Relaxed structures from a DFT study of SiBr4 adsorbed on Si-terminated C54-TiSi2(111)

They can include metastable forms and reference structures, such as a clean host or a free molecule. Learned potentials proposed many of the starting structures, and made any amorphous part.

A slab (Br4Si49Ti24), relaxed in rev-vdW-DF2 with the first 30 atoms held:
77
Lattice="11.8869 0 0 -3.2621 11.4608 0 0 0 25" pbc="T T F"
Si 0.07 2.651 6
Si 6.014 2.651 6
Si 2.945 6.471 6
Si 8.889 6.471 6
Si -0.123 10.292 6
Si 5.82 10.292 6
Si 3.042 1.896 6.934
Si 8.986 1.896 6.934
Si -0.026 5.716 6.934
Si 5.917 5.716 6.934
Si 2.849 9.536 6.934
Si 8.792 9.536 6.934
Ti 5.072 0.384 7.256
Ti 11.016 0.384 7.256
Ti 2.004 4.204 7.256
Ti 7.947 4.204 7.256
Ti -1.065 8.024 7.256
Ti 4.879 8.024 7.256
Ti -0.968 3.448 8.19
Ti 4.975 3.448 8.19
Ti 1.907 7.269 8.19
Ti 7.85 7.269 8.19
Ti -1.162 11.089 8.19
Ti 4.782 11.089 8.19
Si 1.062 1.936 8.512
Si 7.005 1.936 8.512
Si 3.937 5.757 8.512
Si 9.88 5.757 8.512
Si 0.868 9.577 8.512
Si 6.812 9.577 8.512
Si 3.996 1.211 9.459
Si 9.941 1.211 9.457
Si 0.927 5.033 9.458
Si 6.872 5.031 9.459
Si -2.14 8.853 9.458
Si 3.804 8.851 9.458
Si 2.919 3.454 9.737
Si 8.864 3.453 9.737
Si -0.149 7.274 9.735
Si 5.795 7.273 9.735
Si 2.726 11.093 9.736
Si 8.67 11.094 9.734
Si -0.05 2.703 10.528
Si 5.895 2.704 10.542
Si 2.823 6.523 10.531
Si 8.769 6.523 10.539
Si -0.243 10.343 10.54
Si 5.701 10.343 10.539
Ti 1.991 1.185 11.132
Ti 7.935 1.184 11.127
Ti -1.077 5.004 11.128
Ti 4.866 5.007 11.132
Ti 1.799 8.825 11.13
Ti 7.742 8.825 11.126
Ti 4.926 0.449 11.902
Ti 10.866 0.449 11.898
Ti 1.858 4.273 11.907
Ti 7.798 4.271 11.9
Ti -1.215 8.091 11.898
Ti 4.737 8.096 11.897
Si 3.813 2.75 12.251
Si 9.742 2.752 12.267
Si 0.738 6.573 12.256
Si 6.683 6.574 12.264
Si -2.331 10.392 12.263
Si 3.613 10.392 12.265
Si 0.189 2.603 12.881
Si 6.146 2.607 12.904
Si 3.07 6.449 12.887
Si 9.019 6.425 12.899
Si 0.005 10.249 12.9
Si 5.949 10.25 12.9
Br 2.26 4.138 15.879
Br 10.557 4.562 15.881
Br 0.824 7.454 16.049
Si 0.58 5.346 16.681
Br 0.574 5.225 18.887

A slab (Br4Si49Ti24), relaxed in rev-vdW-DF2 with the first 30 atoms held:
77
Lattice="11.8869 0 0 -3.2621 11.4608 0 0 0 25" pbc="T T F"
Si 0.07 2.651 6
Si 6.014 2.651 6
Si 2.945 6.471 6
Si 8.889 6.471 6
Si -0.123 10.292 6
Si 5.82 10.292 6
Si 3.042 1.896 6.934
Si 8.986 1.896 6.934
Si -0.026 5.716 6.934
Si 5.917 5.716 6.934
Si 2.849 9.536 6.934
Si 8.792 9.536 6.934
Ti 5.072 0.384 7.256
Ti 11.016 0.384 7.256
Ti 2.004 4.204 7.256
Ti 7.947 4.204 7.256
Ti -1.065 8.024 7.256
Ti 4.879 8.024 7.256
Ti -0.968 3.448 8.19
Ti 4.975 3.448 8.19
Ti 1.907 7.269 8.19
Ti 7.85 7.269 8.19
Ti -1.162 11.089 8.19
Ti 4.782 11.089 8.19
Si 1.062 1.936 8.512
Si 7.005 1.936 8.512
Si 3.937 5.757 8.512
Si 9.88 5.757 8.512
Si 0.868 9.577 8.512
Si 6.812 9.577 8.512
Si 3.996 1.212 9.458
Si 9.941 1.21 9.458
Si 0.929 5.031 9.459
Si 6.873 5.031 9.459
Si -2.14 8.851 9.459
Si 3.803 8.851 9.457
Si 2.921 3.453 9.737
Si 8.864 3.452 9.736
Si -0.148 7.272 9.735
Si 5.795 7.273 9.736
Si 2.728 11.093 9.735
Si 8.67 11.094 9.737
Si -0.049 2.701 10.54
Si 5.893 2.704 10.534
Si 2.826 6.523 10.541
Si 8.769 6.522 10.54
Si -0.245 10.343 10.532
Si 5.7 10.342 10.538
Ti 1.993 1.184 11.131
Ti 7.935 1.184 11.125
Ti -1.076 5.003 11.129
Ti 4.868 5.005 11.129
Ti 1.797 8.824 11.126
Ti 7.742 8.824 11.13
Ti 10.867 0.449 11.901
Ti 4.924 0.453 11.896
Ti 1.855 4.269 11.902
Ti 7.802 4.272 11.899
Ti -1.212 8.089 11.9
Ti 4.732 8.09 11.899
Si 3.807 2.754 12.266
Si 9.748 2.75 12.267
Si 0.739 6.572 12.264
Si 6.682 6.572 12.264
Si -2.332 10.392 12.267
Si 3.613 10.393 12.254
Si 0.198 2.606 12.901
Si 6.142 2.614 12.892
Si 3.075 6.428 12.901
Si 9.017 6.428 12.9
Si 0.004 10.244 12.887
Si 5.946 10.248 12.899
Br 2.639 9.264 15.805
Br 7.776 0.89 15.93
Br 4.168 0.967 16.076
Si 2.714 11.298 16.678
Br 2.801 11.161 18.881

A slab (Br4Si49Ti24), relaxed in rev-vdW-DF2 with the first 30 atoms held:
77
Lattice="11.8869 0 0 -3.2621 11.4608 0 0 0 25" pbc="T T F"
Si 0.07 2.651 6
Si 6.014 2.651 6
Si 2.945 6.471 6
Si 8.889 6.471 6
Si -0.123 10.292 6
Si 5.82 10.292 6
Si 3.042 1.896 6.934
Si 8.986 1.896 6.934
Si -0.026 5.716 6.934
Si 5.917 5.716 6.934
Si 2.849 9.536 6.934
Si 8.792 9.536 6.934
Ti 5.072 0.384 7.256
Ti 11.016 0.384 7.256
Ti 2.004 4.204 7.256
Ti 7.947 4.204 7.256
Ti -1.065 8.024 7.256
Ti 4.879 8.024 7.256
Ti -0.968 3.448 8.19
Ti 4.975 3.448 8.19
Ti 1.907 7.269 8.19
Ti 7.85 7.269 8.19
Ti -1.162 11.089 8.19
Ti 4.782 11.089 8.19
Si 1.062 1.936 8.512
Si 7.005 1.936 8.512
Si 3.937 5.757 8.512
Si 9.88 5.757 8.512
Si 0.868 9.577 8.512
Si 6.812 9.577 8.512
Si 3.998 1.21 9.458
Si 9.94 1.212 9.458
Si 0.928 5.031 9.459
Si 6.872 5.032 9.457
Si -2.142 8.854 9.457
Si 3.804 8.851 9.459
Si 2.92 3.452 9.737
Si 8.863 3.453 9.734
Si -0.15 7.274 9.736
Si 5.795 7.273 9.737
Si 2.727 11.093 9.734
Si 8.67 11.094 9.735
Si -0.05 2.702 10.54
Si 5.895 2.703 10.539
Si 2.827 6.525 10.542
Si 8.768 6.523 10.528
Si -0.245 10.342 10.531
Si 5.701 10.343 10.539
Ti 1.993 1.184 11.13
Ti 7.936 1.184 11.126
Ti -1.077 5.005 11.132
Ti 4.867 5.004 11.127
Ti 1.798 8.828 11.132
Ti 7.742 8.823 11.128
Ti 4.931 0.455 11.897
Ti 10.866 0.45 11.898
Ti 1.858 4.269 11.902
Ti 7.798 4.269 11.898
Ti -1.21 8.093 11.907
Ti 4.73 8.091 11.9
Si 0.745 6.57 12.25
Si 3.807 2.752 12.265
Si 9.749 2.751 12.263
Si 6.674 6.571 12.267
Si -2.331 10.393 12.257
Si 3.614 10.393 12.264
Si 0.199 2.608 12.9
Si 6.143 2.61 12.9
Si 3.078 6.426 12.904
Si 9.009 6.422 12.88
Si 5.951 10.245 12.9
Si 0.002 10.269 12.885
Br -0.76 7.954 15.866
Br 7.537 8.393 15.878
Br -2.184 11.275 16.058
Si -2.434 9.165 16.678
Br -2.435 9.03 18.883

A slab (Br4Si49Ti24), relaxed in rev-vdW-DF2 with the first 30 atoms held:
77
Lattice="11.8869 0 0 -3.2621 11.4608 0 0 0 25" pbc="T T F"
Si 0.07 2.651 6
Si 6.014 2.651 6
Si 2.945 6.471 6
Si 8.889 6.471 6
Si -0.123 10.292 6
Si 5.82 10.292 6
Si 3.042 1.896 6.934
Si 8.986 1.896 6.934
Si -0.026 5.716 6.934
Si 5.917 5.716 6.934
Si 2.849 9.536 6.934
Si 8.792 9.536 6.934
Ti 5.072 0.384 7.256
Ti 11.016 0.384 7.256
Ti 2.004 4.204 7.256
Ti 7.947 4.204 7.256
Ti -1.065 8.024 7.256
Ti 4.879 8.024 7.256
Ti -0.968 3.448 8.19
Ti 4.975 3.448 8.19
Ti 1.907 7.269 8.19
Ti 7.85 7.269 8.19
Ti -1.162 11.089 8.19
Ti 4.782 11.089 8.19
Si 1.062 1.936 8.512
Si 7.005 1.936 8.512
Si 3.937 5.757 8.512
Si 9.88 5.757 8.512
Si 0.868 9.577 8.512
Si 6.812 9.577 8.512
Si 3.996 1.211 9.459
Si 9.941 1.211 9.457
Si 0.927 5.033 9.458
Si 6.872 5.031 9.459
Si -2.14 8.853 9.458
Si 3.804 8.851 9.458
Si 2.919 3.454 9.736
Si 8.864 3.453 9.737
Si -0.149 7.274 9.735
Si 5.795 7.273 9.734
Si 2.726 11.093 9.736
Si 8.67 11.094 9.734
Si -0.05 2.703 10.529
Si 5.896 2.705 10.542
Si 2.823 6.522 10.531
Si 8.769 6.523 10.539
Si -0.243 10.343 10.54
Si 5.701 10.343 10.539
Ti 1.991 1.185 11.132
Ti 7.936 1.184 11.127
Ti -1.076 5.003 11.128
Ti 4.866 5.007 11.132
Ti 1.799 8.825 11.13
Ti 7.742 8.825 11.126
Ti 4.926 0.449 11.902
Ti 10.866 0.449 11.898
Ti 1.858 4.273 11.907
Ti 7.798 4.271 11.9
Ti -1.215 8.091 11.898
Ti 4.737 8.096 11.897
Si 3.813 2.75 12.251
Si 9.742 2.752 12.267
Si 0.738 6.573 12.256
Si 6.683 6.574 12.264
Si -2.331 10.392 12.263
Si 3.614 10.392 12.265
Si 0.19 2.603 12.881
Si 6.146 2.606 12.904
Si 3.07 6.449 12.886
Si 9.019 6.425 12.899
Si 0.005 10.248 12.9
Si 5.949 10.25 12.9
Br 2.281 4.151 15.881
Br 10.578 4.577 15.88
Br 0.846 7.468 16.046
Si 0.601 5.361 16.68
Br 0.593 5.243 18.886

A slab (Br4Si49Ti24), relaxed in rev-vdW-DF2 with the first 30 atoms held:
77
Lattice="11.8869 0 0 -3.2621 11.4608 0 0 0 25" pbc="T T F"
Si 0.07 2.651 6
Si 6.014 2.651 6
Si 2.945 6.471 6
Si 8.889 6.471 6
Si -0.123 10.292 6
Si 5.82 10.292 6
Si 3.042 1.896 6.934
Si 8.986 1.896 6.934
Si -0.026 5.716 6.934
Si 5.917 5.716 6.934
Si 2.849 9.536 6.934
Si 8.792 9.536 6.934
Ti 5.072 0.384 7.256
Ti 11.016 0.384 7.256
Ti 2.004 4.204 7.256
Ti 7.947 4.204 7.256
Ti -1.065 8.024 7.256
Ti 4.879 8.024 7.256
Ti -0.968 3.448 8.19
Ti 4.975 3.448 8.19
Ti 1.907 7.269 8.19
Ti 7.85 7.269 8.19
Ti -1.162 11.089 8.19
Ti 4.782 11.089 8.19
Si 1.062 1.936 8.512
Si 7.005 1.936 8.512
Si 3.937 5.757 8.512
Si 9.88 5.757 8.512
Si 0.868 9.577 8.512
Si 6.812 9.577 8.512
Si 3.997 1.211 9.457
Si 9.94 1.211 9.459
Si 0.929 5.031 9.459
Si 6.87 5.033 9.457
Si -2.139 8.851 9.458
Si 3.803 8.853 9.458
Si 2.92 3.453 9.737
Si 8.862 3.454 9.736
Si -0.148 7.273 9.734
Si 5.795 7.274 9.735
Si 2.726 11.094 9.734
Si 8.67 11.093 9.737
Si -0.048 2.705 10.542
Si 5.893 2.703 10.528
Si 2.826 6.523 10.539
Si 8.766 6.522 10.53
Si -0.242 10.343 10.539
Si 5.7 10.343 10.541
Ti 1.992 1.184 11.127
Ti 7.934 1.185 11.132
Ti -1.077 5.008 11.132
Ti 4.867 5.003 11.128
Ti 1.798 8.825 11.126
Ti 7.743 8.825 11.13
Ti 4.923 0.449 11.898
Ti 10.87 0.449 11.902
Ti 1.855 4.271 11.9
Ti 7.802 4.273 11.907
Ti -1.206 8.096 11.897
Ti 4.728 8.091 11.898
Si 9.757 2.75 12.249
Si 3.799 2.752 12.268
Si 0.739 6.574 12.264
Si 6.681 6.573 12.258
Si -2.33 10.392 12.265
Si 3.613 10.392 12.262
Si 0.203 2.606 12.904
Si 6.134 2.603 12.88
Si 3.076 6.425 12.9
Si 9.014 6.45 12.885
Si 5.949 10.248 12.9
Si 0.006 10.25 12.9
Br 8.27 4.128 15.855
Br 4.685 4.591 15.882
Br 6.87 7.458 16.062
Si 6.607 5.348 16.677
Br 6.614 5.208 18.882
